Relaxed structures from a DFT study of an adlayer of dmap on Ni/Si-terminated NiSi(111)

They can include metastable forms and reference structures, such as a clean host or a free molecule. Learned potentials proposed many of the starting structures, and made any amorphous part.

A slab (C5H12NNi42OSi48), relaxed in rev-vdW-DF2 with the first 51 atoms held:
109
Lattice="12.2077 0 0 -3.6401 9.4845 0 0 0 30" pbc="T T F"
Si 10.925 0.632 6
Si 5.643 3.794 6
Si 0.36 6.955 6
Ni 10.224 2.833 6.214
Ni 4.942 5.995 6.214
Ni -0.341 9.156 6.214
Si 5.426 0.475 6.349
Si 0.144 3.637 6.349
Si 7.069 6.798 6.349
Si 1.746 1.488 6.425
Si 8.671 4.65 6.425
Si 3.389 7.811 6.425
Ni 3.874 2.291 6.56
Ni -1.409 5.453 6.56
Ni 5.516 8.614 6.56
Si 8.455 1.331 6.774
Si 3.172 4.492 6.774
Si -2.11 7.654 6.774
Ni 6.365 2.25 7.511
Ni 1.083 5.412 7.511
Ni 8.008 8.573 7.511
Ni -0.119 1.743 7.78
Ni 6.806 4.905 7.78
Ni 1.523 8.066 7.78
Si 9.998 2.662 8.517
Si 4.716 5.824 8.517
Si -0.567 8.985 8.517
Ni 2.372 1.702 8.731
Ni 9.297 4.863 8.731
Ni 4.015 8.025 8.731
Si 6.102 0.357 8.942
Si 4.499 2.505 8.866
Si 0.82 3.518 8.942
Si -0.783 5.667 8.866
Si 7.745 6.68 8.942
Si 6.142 8.828 8.866
Ni 8.229 1.16 9.077
Ni 2.947 4.321 9.077
Ni -2.336 7.483 9.077
Si 0.603 0.2 9.291
Si 7.528 3.361 9.291
Si 2.246 6.522 9.291
Ni 10.721 1.119 10.028
Ni 5.438 4.28 10.028
Ni 0.156 7.441 10.028
Ni 4.236 0.612 10.296
Ni -1.046 3.773 10.296
Ni 5.879 6.934 10.296
Si 2.147 1.531 11.033
Si 9.072 4.692 11.033
Si 3.789 7.854 11.033
Ni 6.731 0.56 11.213
Ni 1.429 3.74 11.246
Ni 8.355 6.872 11.238
Si 8.863 1.365 11.418
Si 3.579 4.507 11.415
Si -1.716 7.669 11.403
Si 5.176 2.36 11.512
Ni 7.313 3.154 11.543
Si -0.124 5.549 11.467
Si 6.804 8.697 11.46
Ni 0.386 0.014 11.583
Ni 2.016 6.338 11.587
Si -0.303 2.227 11.741
Si 6.579 5.375 11.815
Si 1.34 8.56 11.79
Ni -0.775 9.464 12.527
Ni 4.465 6.313 12.553
Ni 9.703 3.091 12.747
Ni 3.287 2.607 12.863
Ni -2.006 5.765 12.861
Ni 4.93 8.972 12.858
Si 6.565 0.327 13.631
Si 1.259 3.427 13.633
Si 8.168 6.582 13.621
Ni 0.434 5.663 13.697
Ni 7.42 8.818 13.66
Ni 5.715 2.56 13.754
Si 7.762 3.49 13.83
Ni -0.443 1.816 13.899
Si 0.973 0.016 13.962
Si 4.156 4.413 14.033
Ni 6.305 5.146 14.041
Si 2.56 6.379 13.954
Si -1.04 7.571 13.958
Ni 1.155 8.192 13.976
Si 9.589 1.097 14.105
Si 5.807 7.333 14.239
Si 4.2 0.905 14.267
Si -1.079 4.062 14.258
O 9.066 1.244 15.704
H 9.44 5.796 16.176
N -1.397 4.176 16.308
H -1.044 6.269 16.326
H 10.992 1.531 16.41
H 8.791 3.553 16.435
H 0.642 4.655 16.612
C 9.945 1.747 16.708
H 0.278 2.913 16.704
C -1.813 5.564 16.666
C 9.754 3.262 16.882
C -0.085 3.913 16.968
H -1.923 5.635 17.76
H 6.091 9.405 17.832
C 9.631 1.002 17.999
H 9.713 3.508 17.958
H -0.209 3.998 18.06
H 8.596 1.207 18.315
H 10.316 1.304 18.806

A slab (C5H12NNi42OSi48), relaxed in rev-vdW-DF2 with the first 51 atoms held:
109
Lattice="12.2077 0 0 -3.6401 9.4845 0 0 0 30" pbc="T T F"
Si 10.925 0.632 6
Si 5.643 3.794 6
Si 0.36 6.955 6
Ni 10.224 2.833 6.214
Ni 4.942 5.995 6.214
Ni -0.341 9.156 6.214
Si 5.426 0.475 6.349
Si 0.144 3.637 6.349
Si 7.069 6.798 6.349
Si 1.746 1.488 6.425
Si 8.671 4.65 6.425
Si 3.389 7.811 6.425
Ni 3.874 2.291 6.56
Ni -1.409 5.453 6.56
Ni 5.516 8.614 6.56
Si 8.455 1.331 6.774
Si 3.172 4.492 6.774
Si -2.11 7.654 6.774
Ni 6.365 2.25 7.511
Ni 1.083 5.412 7.511
Ni 8.008 8.573 7.511
Ni -0.119 1.743 7.78
Ni 6.806 4.905 7.78
Ni 1.523 8.066 7.78
Si 9.998 2.662 8.517
Si 4.716 5.824 8.517
Si -0.567 8.985 8.517
Ni 2.372 1.702 8.731
Ni 9.297 4.863 8.731
Ni 4.015 8.025 8.731
Si 6.102 0.357 8.942
Si 4.499 2.505 8.866
Si 0.82 3.518 8.942
Si -0.783 5.667 8.866
Si 7.745 6.68 8.942
Si 6.142 8.828 8.866
Ni 8.229 1.16 9.077
Ni 2.947 4.321 9.077
Ni -2.336 7.483 9.077
Si 0.603 0.2 9.291
Si 7.528 3.361 9.291
Si 2.246 6.522 9.291
Ni 10.721 1.119 10.028
Ni 5.438 4.28 10.028
Ni 0.156 7.441 10.028
Ni 4.236 0.612 10.296
Ni -1.046 3.773 10.296
Ni 5.879 6.934 10.296
Si 2.147 1.531 11.033
Si 9.072 4.692 11.033
Si 3.789 7.854 11.033
Ni 6.723 0.561 11.226
Ni 8.368 6.875 11.212
Ni 1.418 3.73 11.267
Si 8.866 1.358 11.429
Si 3.571 4.507 11.417
Si -0.127 5.552 11.446
Si -1.711 7.687 11.399
Si 5.168 2.37 11.496
Si 6.807 8.688 11.494
Ni 0.375 0.005 11.571
Ni 7.31 3.172 11.579
Ni 2.022 6.337 11.576
Si -0.327 2.219 11.771
Si 6.596 5.384 11.795
Si 1.317 8.557 11.797
Ni 4.486 6.304 12.545
Ni 9.755 3.158 12.616
Ni -0.831 9.452 12.588
Ni -2.002 5.825 12.839
Ni 3.27 2.623 12.863
Ni 4.916 8.935 12.856
Si 6.541 0.283 13.625
Ni 0.458 5.686 13.646
Si 8.176 6.633 13.583
Ni 5.719 2.541 13.72
Si 1.231 3.436 13.656
Ni 7.336 8.855 13.729
Si 0.898 0.049 13.904
Ni -0.522 1.868 13.943
Si 2.578 6.401 13.931
Si 9.475 1.237 14.018
Si 7.843 3.247 13.95
Si 4.205 4.416 14.03
Ni 6.412 5.047 13.993
Ni 1.109 8.185 13.981
Si 4.211 0.919 14.211
Si -1.129 4.161 14.237
Si -1.09 7.46 14.193
Si 5.818 7.241 14.276
O 10.538 4.267 15.814
H 9.035 6.056 16.276
H 0.422 6.163 16.279
N -1.396 7.216 16.385
H 8.795 7.826 16.377
H -1.554 9.325 16.533
H 0.911 3.799 16.73
C 9.393 6.982 16.743
H 0.097 8.675 16.754
C -0.483 6.149 16.911
C -1.041 4.725 17.006
C -0.965 8.507 16.975
C 0.074 3.778 17.446
H -0.315 2.752 17.493
H 10.369 4.705 17.769
H 9.286 6.913 17.84
H -0.182 6.435 17.935
H -1.124 8.486 18.067
H 0.457 4.058 18.439

A slab (C5H12NNi42OSi48), relaxed in rev-vdW-DF2 with the first 51 atoms held:
109
Lattice="12.2077 0 0 -3.6401 9.4845 0 0 0 30" pbc="T T F"
Si 10.925 0.632 6
Si 5.643 3.794 6
Si 0.36 6.955 6
Ni 10.224 2.833 6.214
Ni 4.942 5.995 6.214
Ni -0.341 9.156 6.214
Si 5.426 0.475 6.349
Si 0.144 3.637 6.349
Si 7.069 6.798 6.349
Si 1.746 1.488 6.425
Si 8.671 4.65 6.425
Si 3.389 7.811 6.425
Ni 3.874 2.291 6.56
Ni -1.409 5.453 6.56
Ni 5.516 8.614 6.56
Si 8.455 1.331 6.774
Si 3.172 4.492 6.774
Si -2.11 7.654 6.774
Ni 6.365 2.25 7.511
Ni 1.083 5.412 7.511
Ni 8.008 8.573 7.511
Ni -0.119 1.743 7.78
Ni 6.806 4.905 7.78
Ni 1.523 8.066 7.78
Si 9.998 2.662 8.517
Si 4.716 5.824 8.517
Si -0.567 8.985 8.517
Ni 2.372 1.702 8.731
Ni 9.297 4.863 8.731
Ni 4.015 8.025 8.731
Si 6.102 0.357 8.942
Si 4.499 2.505 8.866
Si 0.82 3.518 8.942
Si -0.783 5.667 8.866
Si 7.745 6.68 8.942
Si 6.142 8.828 8.866
Ni 8.229 1.16 9.077
Ni 2.947 4.321 9.077
Ni -2.336 7.483 9.077
Si 0.603 0.2 9.291
Si 7.528 3.361 9.291
Si 2.246 6.522 9.291
Ni 10.721 1.119 10.028
Ni 5.438 4.28 10.028
Ni 0.156 7.441 10.028
Ni 4.236 0.612 10.296
Ni -1.046 3.773 10.296
Ni 5.879 6.934 10.296
Si 2.147 1.531 11.033
Si 9.072 4.692 11.033
Si 3.789 7.854 11.033
Ni 6.715 0.581 11.244
Ni 1.431 3.706 11.233
Ni 8.372 6.881 11.217
Si 8.865 1.348 11.415
Si 3.567 4.497 11.417
Si -1.703 7.679 11.416
Si 5.156 2.389 11.468
Si -0.123 5.528 11.484
Si 6.816 8.683 11.508
Ni -3.257 9.469 11.528
Ni 7.299 3.175 11.583
Ni 2.026 6.329 11.586
Si 1.352 8.547 11.722
Si -0.345 2.213 11.811
Si 6.621 5.396 11.793
Ni 4.505 6.29 12.53
Ni 9.75 3.155 12.552
Ni -0.853 9.421 12.71
Ni 3.273 2.603 12.88
Ni -1.992 5.828 12.886
Ni 4.936 8.93 12.861
Si 6.562 0.272 13.633
Si 1.234 3.438 13.621
Si 8.201 6.65 13.636
Ni 5.718 2.498 13.692
Ni 0.472 5.674 13.704
Si 0.837 0.34 13.788
Ni 7.36 8.884 13.751
Si 7.848 3.225 13.944
Ni 1.241 8.12 13.87
Si 9.439 1.254 14.036
Ni -0.62 1.99 14.036
Si 4.239 4.392 14.014
Ni 6.431 5.027 13.98
Si 2.614 6.289 13.964
Si -0.954 7.487 14.101
Si 4.221 0.867 14.225
Si -1.131 4.173 14.262
Si 5.841 7.226 14.26
O -1.494 7.906 15.656
H 2.617 2.452 16.25
N 3.939 0.806 16.289
H 1.814 0.856 16.272
H 1.318 8.468 16.285
H 5.023 2.634 16.43
H 6.013 1.163 16.617
C 2.649 1.439 16.674
C -0.698 7.879 16.832
C 0.469 8.896 16.847
C 5.049 1.626 16.864
H -0.174 6.9 16.89
H 2.578 1.495 17.772
H 0.785 9.007 17.899
H 4.925 1.678 17.957
H -2.334 7.112 17.994
C -1.646 7.968 18.024
H -2.252 8.884 17.998
H -1.089 7.936 18.972

A slab (C5H12NNi42OSi48), relaxed in rev-vdW-DF2 with the first 51 atoms held:
109
Lattice="12.2077 0 0 -3.6401 9.4845 0 0 0 30" pbc="T T F"
Si 10.925 0.632 6
Si 5.643 3.794 6
Si 0.36 6.955 6
Ni 10.224 2.833 6.214
Ni 4.942 5.995 6.214
Ni -0.341 9.156 6.214
Si 5.426 0.475 6.349
Si 0.144 3.637 6.349
Si 7.069 6.798 6.349
Si 1.746 1.488 6.425
Si 8.671 4.65 6.425
Si 3.389 7.811 6.425
Ni 3.874 2.291 6.56
Ni -1.409 5.453 6.56
Ni 5.516 8.614 6.56
Si 8.455 1.331 6.774
Si 3.172 4.492 6.774
Si -2.11 7.654 6.774
Ni 6.365 2.25 7.511
Ni 1.083 5.412 7.511
Ni 8.008 8.573 7.511
Ni -0.119 1.743 7.78
Ni 6.806 4.905 7.78
Ni 1.523 8.066 7.78
Si 9.998 2.662 8.517
Si 4.716 5.824 8.517
Si -0.567 8.985 8.517
Ni 2.372 1.702 8.731
Ni 9.297 4.863 8.731
Ni 4.015 8.025 8.731
Si 6.102 0.357 8.942
Si 4.499 2.505 8.866
Si 0.82 3.518 8.942
Si -0.783 5.667 8.866
Si 7.745 6.68 8.942
Si 6.142 8.828 8.866
Ni 8.229 1.16 9.077
Ni 2.947 4.321 9.077
Ni -2.336 7.483 9.077
Si 0.603 0.2 9.291
Si 7.528 3.361 9.291
Si 2.246 6.522 9.291
Ni 10.721 1.119 10.028
Ni 5.438 4.28 10.028
Ni 0.156 7.441 10.028
Ni 4.236 0.612 10.296
Ni -1.046 3.773 10.296
Ni 5.879 6.934 10.296
Si 2.147 1.531 11.033
Si 9.072 4.692 11.033
Si 3.789 7.854 11.033
Ni 6.723 0.554 11.234
Ni 8.359 6.874 11.231
Ni 1.426 3.735 11.254
Si 8.857 1.346 11.41
Si 3.574 4.498 11.418
Si -1.714 7.669 11.41
Si 5.159 2.362 11.502
Ni 7.3 3.156 11.55
Si -0.117 5.546 11.464
Si 6.796 8.692 11.497
Ni 0.374 0.006 11.579
Ni 2.021 6.335 11.581
Si -0.304 2.223 11.746
Si 6.599 5.382 11.794
Si 1.322 8.55 11.798
Ni 4.472 6.3 12.532
Ni -0.792 9.454 12.538
Ni 9.744 3.116 12.623
Ni -2.001 5.77 12.835
Ni 3.268 2.616 12.867
Ni 4.923 8.988 12.914
Si 6.534 0.321 13.634
Si 1.229 3.425 13.649
Si 8.194 6.582 13.636
Ni 5.687 2.536 13.736
Ni 0.429 5.663 13.692
Ni 7.371 8.833 13.716
Si 7.802 3.28 13.846
Ni -0.473 1.812 13.896
Si 2.562 6.349 13.943
Si -2.694 9.479 13.939
Si 4.183 4.408 14.048
Ni 6.379 5.049 13.993
Si -1.052 7.54 14.017
Ni 1.151 8.182 13.992
Si 9.511 1.242 14.142
Si 5.834 7.234 14.186
Si 4.17 0.901 14.27
Si -1.141 4.085 14.253
O 10.457 4.118 15.811
H 11.478 1.495 16.311
N 9.383 1.388 16.414
H 4.725 9.016 16.412
H 7.298 1.676 16.541
H 6.508 8.901 16.52
H 8.252 3.18 16.565
H 0.777 3.389 16.725
C 10.674 1.925 16.939
C 8.218 2.143 16.919
C 5.626 9.465 16.855
C 10.827 3.449 17.011
C 0.043 3.797 17.437
H 0.163 4.888 17.468
H 10.128 3.839 17.774
H 10.813 1.539 17.968
H 8.208 2.127 18.024
H 5.556 9.42 17.956
H 0.263 3.389 18.435

A slab (C5H12NNi42OSi48), relaxed in rev-vdW-DF2 with the first 51 atoms held:
109
Lattice="12.2077 0 0 -3.6401 9.4845 0 0 0 30" pbc="T T F"
Si 10.925 0.632 6
Si 5.643 3.794 6
Si 0.36 6.955 6
Ni 10.224 2.833 6.214
Ni 4.942 5.995 6.214
Ni -0.341 9.156 6.214
Si 5.426 0.475 6.349
Si 0.144 3.637 6.349
Si 7.069 6.798 6.349
Si 1.746 1.488 6.425
Si 8.671 4.65 6.425
Si 3.389 7.811 6.425
Ni 3.874 2.291 6.56
Ni -1.409 5.453 6.56
Ni 5.516 8.614 6.56
Si 8.455 1.331 6.774
Si 3.172 4.492 6.774
Si -2.11 7.654 6.774
Ni 6.365 2.25 7.511
Ni 1.083 5.412 7.511
Ni 8.008 8.573 7.511
Ni -0.119 1.743 7.78
Ni 6.806 4.905 7.78
Ni 1.523 8.066 7.78
Si 9.998 2.662 8.517
Si 4.716 5.824 8.517
Si -0.567 8.985 8.517
Ni 2.372 1.702 8.731
Ni 9.297 4.863 8.731
Ni 4.015 8.025 8.731
Si 6.102 0.357 8.942
Si 4.499 2.505 8.866
Si 0.82 3.518 8.942
Si -0.783 5.667 8.866
Si 7.745 6.68 8.942
Si 6.142 8.828 8.866
Ni 8.229 1.16 9.077
Ni 2.947 4.321 9.077
Ni -2.336 7.483 9.077
Si 0.603 0.2 9.291
Si 7.528 3.361 9.291
Si 2.246 6.522 9.291
Ni 10.721 1.119 10.028
Ni 5.438 4.28 10.028
Ni 0.156 7.441 10.028
Ni 4.236 0.612 10.296
Ni -1.046 3.773 10.296
Ni 5.879 6.934 10.296
Si 2.147 1.531 11.033
Si 9.072 4.692 11.033
Si 3.789 7.854 11.033
Ni 6.728 0.561 11.224
Ni 8.364 6.879 11.221
Ni 1.413 3.716 11.27
Si 8.865 1.37 11.415
Si 3.569 4.501 11.419
Si -0.113 5.545 11.444
Si -1.702 7.683 11.394
Si 5.166 2.367 11.505
Si 6.803 8.69 11.47
Ni -3.266 9.468 11.527
Ni 7.307 3.171 11.577
Ni 2.025 6.334 11.578
Si 6.601 5.386 11.798
Si 1.33 8.555 11.795
Si -0.341 2.2 11.875
Ni 4.483 6.303 12.543
Ni -0.789 9.472 12.533
Ni 9.755 3.159 12.634
Ni -2.008 5.813 12.795
Ni 4.923 8.935 12.845
Ni 3.267 2.62 12.874
Si 6.554 0.318 13.627
Si 1.235 3.491 13.642
Si 8.19 6.61 13.623
Ni 5.708 2.546 13.733
Ni 0.441 5.713 13.663
Ni 7.366 8.847 13.691
Si 0.918 0.079 13.815
Si 2.579 6.385 13.941
Si 9.499 1.224 13.962
Si 7.828 3.255 13.951
Si 4.197 4.417 14.038
Ni 6.4 5.053 13.995
Si -1.065 7.574 13.995
Ni 1.146 8.204 13.99
Ni -0.494 1.94 14.16
Si 4.193 0.92 14.263
Si -1.19 4.232 14.258
Si 5.827 7.252 14.254
O 10.431 4.338 15.811
H 1.787 1.447 16.368
H 0.672 0.05 16.481
N -0.27 1.947 16.512
H 0.91 3.681 16.476
H 0.19 6.026 16.743
H 10.577 0.368 16.793
C 0.869 1.069 16.842
H 9.846 1.991 16.867
C 10.725 1.397 17.147
C 0.057 3.287 17.055
C -1.088 4.296 17.058
H -1.409 6.398 17.437
C -0.578 5.678 17.45
H 10.36 3.977 17.794
H 1.022 1.032 17.939
H 0.395 3.179 18.107
H 10.83 1.387 18.251
H -0.147 5.659 18.463

A slab (C10H24N2Ni42O2Si48), relaxed in rev-vdW-DF2 with the first 51 atoms held:
128
Lattice="12.2077 0 0 -3.6401 9.4845 0 0 0 30" pbc="T T F"
Si 10.925 0.632 6
Si 5.643 3.794 6
Si 0.36 6.955 6
Ni 10.224 2.833 6.214
Ni 4.942 5.995 6.214
Ni -0.341 9.156 6.214
Si 5.426 0.475 6.349
Si 0.144 3.637 6.349
Si 7.069 6.798 6.349
Si 1.746 1.488 6.425
Si 8.671 4.65 6.425
Si 3.389 7.811 6.425
Ni 3.874 2.291 6.56
Ni -1.409 5.453 6.56
Ni 5.516 8.614 6.56
Si 8.455 1.331 6.774
Si 3.172 4.492 6.774
Si -2.11 7.654 6.774
Ni 6.365 2.25 7.511
Ni 1.083 5.412 7.511
Ni 8.008 8.573 7.511
Ni -0.119 1.743 7.78
Ni 6.806 4.905 7.78
Ni 1.523 8.066 7.78
Si 9.998 2.662 8.517
Si 4.716 5.824 8.517
Si -0.567 8.985 8.517
Ni 2.372 1.702 8.731
Ni 9.297 4.863 8.731
Ni 4.015 8.025 8.731
Si 6.102 0.357 8.942
Si 4.499 2.505 8.866
Si 0.82 3.518 8.942
Si -0.783 5.667 8.866
Si 7.745 6.68 8.942
Si 6.142 8.828 8.866
Ni 8.229 1.16 9.077
Ni 2.947 4.321 9.077
Ni -2.336 7.483 9.077
Si 0.603 0.2 9.291
Si 7.528 3.361 9.291
Si 2.246 6.522 9.291
Ni 10.721 1.119 10.028
Ni 5.438 4.28 10.028
Ni 0.156 7.441 10.028
Ni 4.236 0.612 10.296
Ni -1.046 3.773 10.296
Ni 5.879 6.934 10.296
Si 2.147 1.531 11.033
Si 9.072 4.692 11.033
Si 3.789 7.854 11.033
Ni 6.707 0.567 11.242
Ni 1.426 3.739 11.244
Ni 8.362 6.877 11.237
Si 8.855 1.36 11.418
Si 3.579 4.524 11.398
Si -1.705 7.689 11.422
Si 5.171 2.382 11.463
Si -0.131 5.551 11.463
Si 6.804 8.699 11.464
Ni 0.389 0.018 11.589
Ni 7.312 3.159 11.551
Ni 2.011 6.319 11.556
Si -0.307 2.226 11.742
Si 6.586 5.382 11.815
Si 1.326 8.54 11.822
Ni 4.474 6.322 12.545
Ni 2.863 0.001 12.613
Ni 9.7 3.086 12.744
Ni 3.28 2.642 12.812
Ni -2.004 5.768 12.86
Ni 4.921 8.966 12.863
Si 6.54 0.346 13.614
Si 1.255 3.409 13.635
Si 8.175 6.592 13.618
Ni 5.726 2.57 13.694
Ni 0.437 5.654 13.7
Ni 7.415 8.823 13.662
Si 7.774 3.499 13.839
Ni -0.465 1.82 13.902
Si 2.55 6.394 13.875
Si 0.952 0.028 13.981
Si 4.165 4.42 13.998
Ni 6.312 5.15 14.043
Si -1.027 7.561 13.957
Ni 1.175 8.256 14.048
Si 9.57 1.089 14.11
Si 5.816 7.333 14.246
Si 4.116 1.047 14.271
Si -1.09 4.059 14.252
O 9.058 1.199 15.728
O 3.516 1.085 15.83
H 9.302 5.702 16.188
N -1.456 4.16 16.321
H -1.21 6.264 16.259
H 3.894 8.642 16.304
H 10.998 1.534 16.363
H 6.239 1.06 16.528
H 8.754 3.486 16.457
H 3.181 7.013 16.49
H 0.58 4.666 16.582
C 9.957 1.713 16.708
H 5.039 3.21 16.738
C -1.926 5.532 16.653
N 1.83 8.616 16.729
H 0.232 2.931 16.756
C 9.727 3.219 16.9
C 3.168 8.045 16.875
C -0.139 3.939 16.983
C 4.158 1.252 17.09
H 0.937 6.781 17.14
C 5.502 0.53 17.159
H 3.361 3.249 17.334
H -0.164 8.176 17.251
C 4.327 2.73 17.427
C 0.855 7.825 17.468
H -2.005 5.635 17.749
H 3.467 0.802 17.827
H 6.219 9.352 17.818
H 3.485 8.029 17.942
C 9.725 0.942 18.001
H 9.685 3.459 17.978
H -0.254 4.071 18.072
H 5.862 0.599 18.213
H 8.7 1.107 18.369
H 4.693 2.852 18.459
H 1.032 7.868 18.567
H 10.435 1.262 18.78

A slab (C10H24N2Ni42O2Si48), relaxed in rev-vdW-DF2 with the first 51 atoms held:
128
Lattice="12.2077 0 0 -3.6401 9.4845 0 0 0 30" pbc="T T F"
Si 10.925 0.632 6
Si 5.643 3.794 6
Si 0.36 6.955 6
Ni 10.224 2.833 6.214
Ni 4.942 5.995 6.214
Ni -0.341 9.156 6.214
Si 5.426 0.475 6.349
Si 0.144 3.637 6.349
Si 7.069 6.798 6.349
Si 1.746 1.488 6.425
Si 8.671 4.65 6.425
Si 3.389 7.811 6.425
Ni 3.874 2.291 6.56
Ni -1.409 5.453 6.56
Ni 5.516 8.614 6.56
Si 8.455 1.331 6.774
Si 3.172 4.492 6.774
Si -2.11 7.654 6.774
Ni 6.365 2.25 7.511
Ni 1.083 5.412 7.511
Ni 8.008 8.573 7.511
Ni -0.119 1.743 7.78
Ni 6.806 4.905 7.78
Ni 1.523 8.066 7.78
Si 9.998 2.662 8.517
Si 4.716 5.824 8.517
Si -0.567 8.985 8.517
Ni 2.372 1.702 8.731
Ni 9.297 4.863 8.731
Ni 4.015 8.025 8.731
Si 6.102 0.357 8.942
Si 4.499 2.505 8.866
Si 0.82 3.518 8.942
Si -0.783 5.667 8.866
Si 7.745 6.68 8.942
Si 6.142 8.828 8.866
Ni 8.229 1.16 9.077
Ni 2.947 4.321 9.077
Ni -2.336 7.483 9.077
Si 0.603 0.2 9.291
Si 7.528 3.361 9.291
Si 2.246 6.522 9.291
Ni 10.721 1.119 10.028
Ni 5.438 4.28 10.028
Ni 0.156 7.441 10.028
Ni 4.236 0.612 10.296
Ni -1.046 3.773 10.296
Ni 5.879 6.934 10.296
Si 2.147 1.531 11.033
Si 9.072 4.692 11.033
Si 3.789 7.854 11.033
Ni 6.729 0.563 11.22
Ni 1.417 3.724 11.274
Ni 8.335 6.88 11.272
Si 8.87 1.386 11.398
Si 3.578 4.529 11.424
Si -1.707 7.675 11.402
Si 6.803 8.71 11.416
Si 5.163 2.37 11.478
Ni 7.306 3.154 11.537
Si -0.117 5.549 11.451
Ni -3.258 9.471 11.528
Ni 2.028 6.338 11.582
Si 1.33 8.554 11.798
Si -0.332 2.205 11.863
Si 6.575 5.359 11.886
Ni -0.778 9.473 12.529
Ni 9.765 3.166 12.632
Ni 4.479 6.325 12.642
Ni -2.016 5.81 12.811
Ni 4.924 8.966 12.784
Ni 3.273 2.607 12.85
Si 6.558 0.316 13.62
Si 1.248 3.491 13.643
Si 8.169 6.638 13.639
Ni 7.391 8.859 13.612
Ni 5.727 2.546 13.689
Ni 0.441 5.717 13.668
Si 0.94 0.092 13.813
Si 7.818 3.36 13.832
Si 9.516 1.212 13.93
Si 2.553 6.442 13.944
Si 4.189 4.386 13.976
Si -1.072 7.577 14.005
Ni 1.126 8.23 13.998
Ni -0.489 1.933 14.137
Ni 6.375 5.161 14.196
Si 4.19 0.941 14.281
Si -1.171 4.224 14.263
Si 5.745 7.422 14.287
O 10.468 4.312 15.839
O 5.324 7.827 15.845
H 1.734 1.305 16.416
N -0.299 1.893 16.541
H 7.44 3.279 16.494
H 0.944 3.576 16.486
N 6.441 5.146 16.489
H 8.534 5.357 16.523
H -3.081 9.445 16.496
H 5.666 3.173 16.569
H 4.349 5.25 16.585
H 7.644 6.897 16.608
H 0.295 5.952 16.695
H 10.465 0.383 16.771
C 0.793 0.965 16.876
H 9.82 2.036 16.862
C 6.539 3.739 16.924
H 2.931 7.261 16.935
C 7.653 5.854 16.952
C 10.664 1.396 17.15
C 0.081 3.218 17.075
C -1.026 4.269 17.072
C 5.213 5.702 17.105
C 5.094 7.221 17.104
C -0.459 5.638 17.434
H -1.26 6.392 17.438
C 3.716 7.642 17.607
H 3.645 8.739 17.62
H 10.426 3.989 17.83
H 5.858 7.63 17.794
H 0.932 0.91 17.976
H 6.592 3.688 18.03
H 0.419 3.11 18.128
H 7.719 5.835 18.059
H 5.169 5.389 18.169
H 10.748 1.364 18.257
H 0.005 5.613 18.433
H 3.536 7.263 18.625

A slab (C10H24N2Ni42O2Si48), relaxed in rev-vdW-DF2 with the first 51 atoms held:
128
Lattice="12.2077 0 0 -3.6401 9.4845 0 0 0 30" pbc="T T F"
Si 10.925 0.632 6
Si 5.643 3.794 6
Si 0.36 6.955 6
Ni 10.224 2.833 6.214
Ni 4.942 5.995 6.214
Ni -0.341 9.156 6.214
Si 5.426 0.475 6.349
Si 0.144 3.637 6.349
Si 7.069 6.798 6.349
Si 1.746 1.488 6.425
Si 8.671 4.65 6.425
Si 3.389 7.811 6.425
Ni 3.874 2.291 6.56
Ni -1.409 5.453 6.56
Ni 5.516 8.614 6.56
Si 8.455 1.331 6.774
Si 3.172 4.492 6.774
Si -2.11 7.654 6.774
Ni 6.365 2.25 7.511
Ni 1.083 5.412 7.511
Ni 8.008 8.573 7.511
Ni -0.119 1.743 7.78
Ni 6.806 4.905 7.78
Ni 1.523 8.066 7.78
Si 9.998 2.662 8.517
Si 4.716 5.824 8.517
Si -0.567 8.985 8.517
Ni 2.372 1.702 8.731
Ni 9.297 4.863 8.731
Ni 4.015 8.025 8.731
Si 6.102 0.357 8.942
Si 4.499 2.505 8.866
Si 0.82 3.518 8.942
Si -0.783 5.667 8.866
Si 7.745 6.68 8.942
Si 6.142 8.828 8.866
Ni 8.229 1.16 9.077
Ni 2.947 4.321 9.077
Ni -2.336 7.483 9.077
Si 0.603 0.2 9.291
Si 7.528 3.361 9.291
Si 2.246 6.522 9.291
Ni 10.721 1.119 10.028
Ni 5.438 4.28 10.028
Ni 0.156 7.441 10.028
Ni 4.236 0.612 10.296
Ni -1.046 3.773 10.296
Ni 5.879 6.934 10.296
Si 2.147 1.531 11.033
Si 9.072 4.692 11.033
Si 3.789 7.854 11.033
Ni 6.729 0.563 11.22
Ni 1.416 3.724 11.275
Ni 8.334 6.879 11.272
Si 8.87 1.386 11.398
Si 3.576 4.529 11.423
Si -1.708 7.676 11.402
Si 6.803 8.71 11.416
Si 5.162 2.37 11.478
Ni 7.305 3.154 11.537
Si -0.118 5.549 11.451
Ni -3.258 9.472 11.529
Ni 2.027 6.338 11.581
Si 1.33 8.554 11.798
Si -0.333 2.205 11.864
Si 6.575 5.359 11.887
Ni -0.779 9.473 12.529
Ni 9.764 3.166 12.633
Ni 4.477 6.325 12.642
Ni -2.018 5.812 12.811
Ni 4.922 8.965 12.783
Ni 3.271 2.607 12.85
Si 6.556 0.317 13.619
Si 1.245 3.492 13.646
Si 8.168 6.638 13.641
Ni 7.39 8.86 13.612
Ni 5.725 2.545 13.689
Ni 0.438 5.718 13.668
Si 0.938 0.095 13.814
Si 7.816 3.361 13.832
Si 9.513 1.212 13.929
Si 2.551 6.441 13.943
Si 4.187 4.386 13.974
Si -1.074 7.578 14.005
Ni 1.124 8.23 13.998
Ni -0.494 1.935 14.14
Ni 6.372 5.16 14.196
Si 4.188 0.941 14.282
Si -1.175 4.227 14.263
Si 5.743 7.422 14.287
O 10.461 4.321 15.837
O 5.325 7.826 15.846
H 1.706 1.287 16.435
N -0.322 1.894 16.543
H 7.422 3.272 16.493
H 0.935 3.568 16.494
N 6.428 5.141 16.489
H 8.521 5.349 16.533
H -3.123 9.438 16.5
H 5.647 3.17 16.566
H 4.335 5.248 16.576
H 7.632 6.891 16.618
H 0.297 5.95 16.695
H 10.429 0.395 16.768
C 0.759 0.955 16.885
H 9.796 2.054 16.854
C 6.521 3.733 16.923
H 2.919 7.264 16.911
C 7.638 5.846 16.959
C 10.634 1.407 17.146
C 0.065 3.216 17.078
C -1.035 4.275 17.071
C 5.197 5.698 17.101
C 5.08 7.218 17.101
C -0.461 5.641 17.431
H -1.258 6.399 17.432
C 3.699 7.641 17.592
H 3.631 8.738 17.608
H 10.414 4.001 17.829
H 5.839 7.625 17.799
H 0.886 0.895 17.986
H 6.573 3.68 18.029
H 0.398 3.105 18.133
H 7.7 5.824 18.066
H 5.147 5.383 18.164
H 10.712 1.376 18.254
H 0 5.616 18.432
H 3.507 7.259 18.607
